Relaxed structures from a DFT study of Ag at the Σ27 (115)[1-10] symmetric tilt grain boundary in fcc Cu

They can include metastable forms and reference structures, such as a clean host or a free molecule. Learned potentials proposed many of the starting structures, and made any amorphous part.

A slab (1 Ag and 216 Cu atoms), relaxed in r2SCAN with the first 30 atoms held:
217
Lattice="7.5851 0 0 0 13.1378 0 0 0 37.52" pbc="T T F"
Cu 1.266 6.223 17.369
Cu 3.794 6.223 17.369
Cu 6.323 6.223 17.369
Cu 1.266 12.188 17.697
Cu 3.794 12.188 17.697
Cu 6.323 12.188 17.697
Cu 0.002 4.132 17.846
Cu 2.53 4.132 17.846
Cu 5.058 4.132 17.846
Cu 1.266 9.626 17.923
Cu 3.794 9.626 17.923
Cu 6.323 9.626 17.923
Cu 0.002 1.092 18.563
Cu 2.53 1.092 18.563
Cu 5.058 1.092 18.563
Cu 0.002 7.661 18.952
Cu 2.53 7.661 18.952
Cu 5.058 7.661 18.952
Cu 1.266 3.057 19.593
Cu 3.794 3.057 19.593
Cu 6.323 3.057 19.593
Cu 0.002 10.701 19.669
Cu 2.53 10.701 19.669
Cu 5.058 10.701 19.669
Cu 1.266 5.619 19.819
Cu 3.794 5.619 19.819
Cu 6.323 5.619 19.819
Cu 1.266 12.792 20.146
Cu 3.794 12.792 20.146
Cu 6.323 12.792 20.146
Cu 2.512 5.334 6.495
Cu 5.041 5.334 6.495
Cu 7.569 5.335 6.495
Cu 1.251 9.743 7.047
Cu 3.78 9.743 7.047
Cu 6.308 9.743 7.047
Cu 2.515 2.806 7.162
Cu 5.043 2.806 7.162
Cu 7.572 2.806 7.162
Cu 1.256 0.558 7.467
Cu 3.784 0.558 7.467
Cu 6.312 0.558 7.466
Cu 1.25 7.218 7.538
Cu 3.778 7.218 7.538
Cu 6.306 7.218 7.538
Cu 2.515 11.55 8.202
Cu 5.043 11.55 8.202
Cu 7.571 11.55 8.202
Cu 1.249 4.643 8.419
Cu 3.777 4.643 8.419
Cu 6.306 4.643 8.419
Cu 2.516 8.921 8.935
Cu 5.045 8.921 8.934
Cu 7.573 8.921 8.934
Cu 1.248 2.261 9.216
Cu 3.777 2.261 9.216
Cu 6.305 2.261 9.216
Cu 2.516 6.474 9.624
Cu 5.044 6.473 9.624
Cu 7.572 6.473 9.624
Cu 1.25 13.012 9.819
Cu 3.779 13.012 9.819
Cu 6.307 13.012 9.818
Cu 1.256 10.633 10.334
Cu 3.784 10.632 10.334
Cu 6.313 10.632 10.334
Cu 2.516 4 10.491
Cu 5.044 4 10.491
Cu 7.572 4 10.491
Cu 1.256 8.223 10.974
Cu 3.784 8.223 10.974
Cu 6.312 8.223 10.974
Cu 2.517 1.516 11.255
Cu 5.046 1.516 11.255
Cu 7.574 1.516 11.255
Cu 1.258 5.774 11.68
Cu 3.786 5.774 11.681
Cu 6.314 5.774 11.68
Cu 2.521 12.274 11.888
Cu 5.05 12.274 11.888
Cu 7.578 12.274 11.888
Cu 2.526 9.914 12.443
Cu 5.055 9.914 12.443
Cu 7.583 9.914 12.443
Cu 1.259 3.222 12.522
Cu 3.787 3.222 12.522
Cu 6.316 3.222 12.522
Cu 2.527 7.495 12.996
Cu 5.056 7.495 12.997
Cu 7.584 7.495 12.996
Cu 1.257 0.788 13.369
Cu 3.786 0.788 13.369
Cu 6.314 0.788 13.37
Cu 0 4.985 13.67
Cu 2.528 4.985 13.67
Cu 5.057 4.985 13.67
Cu 1.263 11.582 14.011
Cu 3.791 11.582 14.012
Cu 6.32 11.582 14.012
Cu 1.267 9.148 14.482
Cu 3.795 9.148 14.482
Cu 6.324 9.148 14.482
Cu 2.526 2.526 14.599
Cu 5.054 2.526 14.599
Cu 7.583 2.526 14.599
Cu 1.269 6.678 14.954
Cu 3.797 6.678 14.953
Cu 6.326 6.677 14.954
Cu 2.524 0.129 15.626
Cu 5.052 0.129 15.628
Cu 7.581 0.129 15.627
Cu 1.265 4.364 15.724
Cu 3.793 4.363 15.724
Cu 6.322 4.363 15.724
Cu 0.001 10.745 16.03
Cu 2.529 10.745 16.029
Cu 5.058 10.745 16.03
Cu 0.006 8.187 16.424
Cu 2.534 8.187 16.425
Cu 5.063 8.187 16.424
Cu 1.263 2.1 16.736
Cu 3.791 2.1 16.736
Cu 6.319 2.099 16.735
Cu 1.263 8.67 20.778
Cu 3.791 8.671 20.778
Cu 6.32 8.671 20.778
Cu 0.006 1.618 21.091
Cu 2.535 1.617 21.089
Cu 5.064 1.618 21.091
Cu 0.001 4.175 21.482
Cu 2.53 4.176 21.486
Cu 5.058 4.175 21.482
Cu 1.266 10.934 21.792
Cu 3.793 10.934 21.793
Cu 6.322 10.933 21.793
Cu 2.524 6.7 21.89
Cu 5.051 6.7 21.886
Cu 7.581 6.7 21.886
Cu 1.269 0.11 22.562
Cu 3.798 0.11 22.563
Cu 6.326 0.11 22.562
Cu 2.526 9.096 22.915
Cu 5.054 9.097 22.914
Cu 7.584 9.097 22.915
Cu 1.267 2.578 23.033
Cu 3.796 2.578 23.033
Cu 6.324 2.579 23.038
Cu 1.261 5.014 23.499
Cu 3.793 5.014 23.5
Cu 6.32 5.014 23.493
Cu 0.001 11.557 23.846
Cu 2.529 11.556 23.847
Cu 5.057 11.557 23.846
Cu 1.257 7.359 24.147
Cu 3.785 7.359 24.148
Cu 6.314 7.36 24.141
Cu 2.528 0.923 24.521
Cu 5.058 0.926 24.522
Cu 7.583 0.925 24.522
Cu 1.259 9.792 24.992
Cu 3.788 9.793 24.993
Cu 6.316 9.794 24.99
Cu 2.527 3.341 25.067
Cu 5.055 3.345 25.075
Cu 7.583 3.345 25.074
Cu 2.521 5.705 25.617
Cu 5.055 5.707 25.617
Cu 7.571 5.707 25.618
Cu 1.258 12.341 25.84
Cu 3.788 12.341 25.84
Cu 6.316 12.345 25.841
Cu 2.517 8.088 26.262
Cu 5.049 8.089 26.259
Cu 7.571 8.089 26.26
Cu 1.254 1.649 26.542
Cu 3.788 1.649 26.542
Cu 6.314 1.659 26.552
Cu 2.516 10.563 27.026
Cu 5.046 10.566 27.026
Cu 7.573 10.566 27.026
Cu 1.247 4.059 27.163
Cu 3.794 4.06 27.165
Cu 6.313 4.066 27.188
Cu 6.305 6.443 27.704
Cu 1.237 6.45 27.681
Cu 3.789 6.451 27.681
Cu 2.517 13.038 27.896
Cu 5.045 13.045 27.897
Cu 7.574 13.045 27.898
Cu 1.249 8.82 28.309
Cu 3.778 8.822 28.307
Cu 6.306 8.827 28.305
Cu 2.517 2.344 28.58
Cu 5.039 2.363 28.595
Cu 7.583 2.365 28.597
Cu 1.251 11.207 29.097
Cu 3.779 11.208 29.098
Cu 6.307 11.211 29.097
Cu 2.514 4.915 29.157
Cu 5.046 4.981 29.333
Cu 7.568 4.98 29.328
Cu 1.251 0.659 29.985
Cu 3.78 0.655 29.983
Cu 6.307 0.654 29.981
Cu 1.267 7.121 30.081
Cu 3.79 7.127 30.079
Cu 6.32 7.13 30.055
Cu 2.518 9.374 30.364
Cu 5.046 9.376 30.359
Cu 7.575 9.374 30.359
Cu 1.261 3.185 30.514
Cu 3.775 3.175 30.513
Cu 6.31 3.166 30.488
Cu 2.513 11.908 31.018
Cu 5.041 11.906 31.019
Cu 7.57 11.906 31.018
Ag 2.547 5.302 31.612

A slab (1 Ag and 215 Cu atoms), relaxed in r2SCAN with the first 30 atoms held:
216
Lattice="7.5851 0 0 0 13.1378 0 0 0 37.52" pbc="T T F"
Cu 1.266 6.223 17.369
Cu 3.794 6.223 17.369
Cu 6.323 6.223 17.369
Cu 1.266 12.188 17.697
Cu 3.794 12.188 17.697
Cu 6.323 12.188 17.697
Cu 0.002 4.132 17.846
Cu 2.53 4.132 17.846
Cu 5.058 4.132 17.846
Cu 1.266 9.626 17.923
Cu 3.794 9.626 17.923
Cu 6.323 9.626 17.923
Cu 0.002 1.092 18.563
Cu 2.53 1.092 18.563
Cu 5.058 1.092 18.563
Cu 0.002 7.661 18.952
Cu 2.53 7.661 18.952
Cu 5.058 7.661 18.952
Cu 1.266 3.057 19.593
Cu 3.794 3.057 19.593
Cu 6.323 3.057 19.593
Cu 0.002 10.701 19.669
Cu 2.53 10.701 19.669
Cu 5.058 10.701 19.669
Cu 1.266 5.619 19.819
Cu 3.794 5.619 19.819
Cu 6.323 5.619 19.819
Cu 1.266 12.792 20.146
Cu 3.794 12.792 20.146
Cu 6.323 12.792 20.146
Cu 2.51 5.338 6.497
Cu 5.039 5.338 6.497
Cu 7.567 5.337 6.497
Cu 1.25 9.746 7.048
Cu 3.778 9.746 7.048
Cu 6.306 9.746 7.048
Cu 2.513 2.809 7.162
Cu 5.041 2.809 7.162
Cu 7.57 2.809 7.162
Cu 1.253 0.561 7.467
Cu 3.781 0.561 7.467
Cu 6.31 0.561 7.467
Cu 1.248 7.221 7.539
Cu 3.776 7.221 7.539
Cu 6.305 7.221 7.539
Cu 2.513 11.553 8.203
Cu 5.042 11.553 8.203
Cu 7.57 11.553 8.203
Cu 1.247 4.645 8.42
Cu 3.775 4.645 8.42
Cu 6.304 4.645 8.42
Cu 2.515 8.924 8.935
Cu 5.043 8.924 8.935
Cu 7.572 8.924 8.935
Cu 1.247 2.263 9.216
Cu 3.775 2.263 9.216
Cu 6.303 2.263 9.216
Cu 2.514 6.476 9.625
Cu 5.042 6.476 9.625
Cu 7.57 6.476 9.625
Cu 1.249 13.015 9.819
Cu 3.778 13.015 9.819
Cu 6.306 13.015 9.819
Cu 1.255 10.635 10.334
Cu 3.783 10.635 10.334
Cu 6.312 10.635 10.334
Cu 2.514 4.002 10.492
Cu 5.042 4.002 10.492
Cu 7.571 4.002 10.492
Cu 1.254 8.226 10.974
Cu 3.783 8.226 10.974
Cu 6.311 8.226 10.975
Cu 2.516 1.518 11.255
Cu 5.044 1.518 11.255
Cu 7.573 1.518 11.255
Cu 1.256 5.776 11.681
Cu 3.785 5.776 11.681
Cu 6.313 5.776 11.681
Cu 2.52 12.275 11.888
Cu 5.049 12.275 11.888
Cu 7.577 12.275 11.888
Cu 2.525 9.916 12.443
Cu 5.053 9.915 12.443
Cu 7.582 9.915 12.443
Cu 1.258 3.223 12.523
Cu 3.786 3.223 12.523
Cu 6.314 3.223 12.523
Cu 2.526 7.497 12.997
Cu 5.054 7.497 12.997
Cu 7.582 7.497 12.997
Cu 1.256 0.789 13.369
Cu 3.784 0.789 13.369
Cu 6.313 0.789 13.369
Cu 2.527 4.986 13.67
Cu 5.056 4.986 13.671
Cu 7.584 4.986 13.67
Cu 1.262 11.584 14.012
Cu 3.791 11.584 14.012
Cu 6.319 11.584 14.012
Cu 1.266 9.149 14.482
Cu 3.794 9.149 14.482
Cu 6.323 9.149 14.482
Cu 2.525 2.527 14.6
Cu 5.054 2.527 14.6
Cu 7.582 2.527 14.6
Cu 1.268 6.679 14.953
Cu 3.796 6.679 14.954
Cu 6.324 6.679 14.953
Cu 2.524 0.13 15.627
Cu 5.052 0.13 15.627
Cu 7.58 0.13 15.627
Cu 1.264 4.364 15.724
Cu 3.792 4.364 15.724
Cu 6.321 4.364 15.724
Cu 0.001 10.746 16.03
Cu 2.529 10.746 16.03
Cu 5.057 10.746 16.03
Cu 0.005 8.187 16.425
Cu 2.534 8.187 16.425
Cu 5.062 8.187 16.425
Cu 1.263 2.101 16.737
Cu 3.791 2.1 16.737
Cu 6.319 2.101 16.737
Cu 1.263 8.669 20.78
Cu 3.791 8.669 20.78
Cu 6.319 8.669 20.779
Cu 0.005 1.617 21.09
Cu 2.534 1.617 21.09
Cu 5.062 1.617 21.09
Cu 0.001 4.177 21.485
Cu 2.529 4.177 21.485
Cu 5.058 4.177 21.485
Cu 1.264 10.932 21.791
Cu 3.792 10.932 21.791
Cu 6.321 10.932 21.791
Cu 2.524 6.7 21.891
Cu 5.052 6.7 21.891
Cu 7.581 6.7 21.89
Cu 1.267 0.108 22.561
Cu 3.796 0.108 22.561
Cu 6.324 0.108 22.561
Cu 2.525 9.097 22.919
Cu 5.054 9.097 22.919
Cu 7.582 9.098 22.917
Cu 1.266 2.578 23.031
Cu 3.795 2.578 23.031
Cu 6.323 2.579 23.031
Cu 1.263 5.017 23.501
Cu 3.791 5.016 23.5
Cu 6.32 5.017 23.501
Cu 2.527 11.553 23.845
Cu 5.056 11.553 23.845
Cu 7.584 11.554 23.844
Cu 1.255 7.362 24.151
Cu 3.785 7.361 24.151
Cu 6.314 7.362 24.151
Cu 2.525 0.922 24.518
Cu 5.054 0.922 24.518
Cu 7.582 0.924 24.518
Cu 1.256 9.794 24.999
Cu 3.786 9.793 25.002
Cu 6.316 9.794 24.999
Cu 2.525 3.344 25.065
Cu 5.054 3.344 25.065
Cu 7.582 3.347 25.066
Cu 2.52 5.707 25.621
Cu 5.05 5.707 25.621
Cu 7.578 5.711 25.624
Cu 1.254 12.338 25.837
Cu 3.784 12.335 25.836
Cu 6.314 12.338 25.837
Cu 2.511 8.088 26.267
Cu 5.05 8.088 26.268
Cu 7.573 8.094 26.277
Cu 1.254 1.654 26.537
Cu 3.783 1.652 26.535
Cu 6.311 1.654 26.537
Cu 2.508 10.566 27.037
Cu 5.047 10.566 27.038
Cu 7.57 10.565 27.044
Cu 1.256 4.066 27.166
Cu 3.784 4.062 27.163
Cu 6.311 4.066 27.167
Cu 1.251 6.444 27.694
Cu 3.779 6.439 27.688
Cu 6.308 6.444 27.695
Cu 2.514 13.046 27.887
Cu 5.041 13.046 27.887
Cu 7.571 13.048 27.893
Cu 1.243 8.826 28.335
Cu 3.774 8.823 28.293
Cu 6.306 8.826 28.336
Cu 2.517 2.362 28.571
Cu 5.041 2.362 28.571
Cu 7.572 2.366 28.573
Cu 1.246 11.231 29.108
Cu 3.775 11.218 29.1
Cu 6.303 11.231 29.108
Cu 2.518 4.96 29.295
Cu 5.037 4.96 29.294
Cu 7.57 4.964 29.295
Cu 3.776 0.648 29.971
Cu 1.26 0.678 29.968
Cu 6.292 0.679 29.968
Cu 3.779 7.105 30.039
Cu 1.272 7.062 30.055
Cu 6.286 7.061 30.055
Cu 2.56 9.364 30.359
Cu 4.99 9.364 30.359
Cu 1.251 3.177 30.47
Cu 3.778 3.162 30.471
Cu 6.306 3.178 30.47
Ag 7.566 9.365 30.675
Cu 2.506 11.909 31.028
Cu 5.042 11.909 31.028
Cu 7.567 12.021 31.033
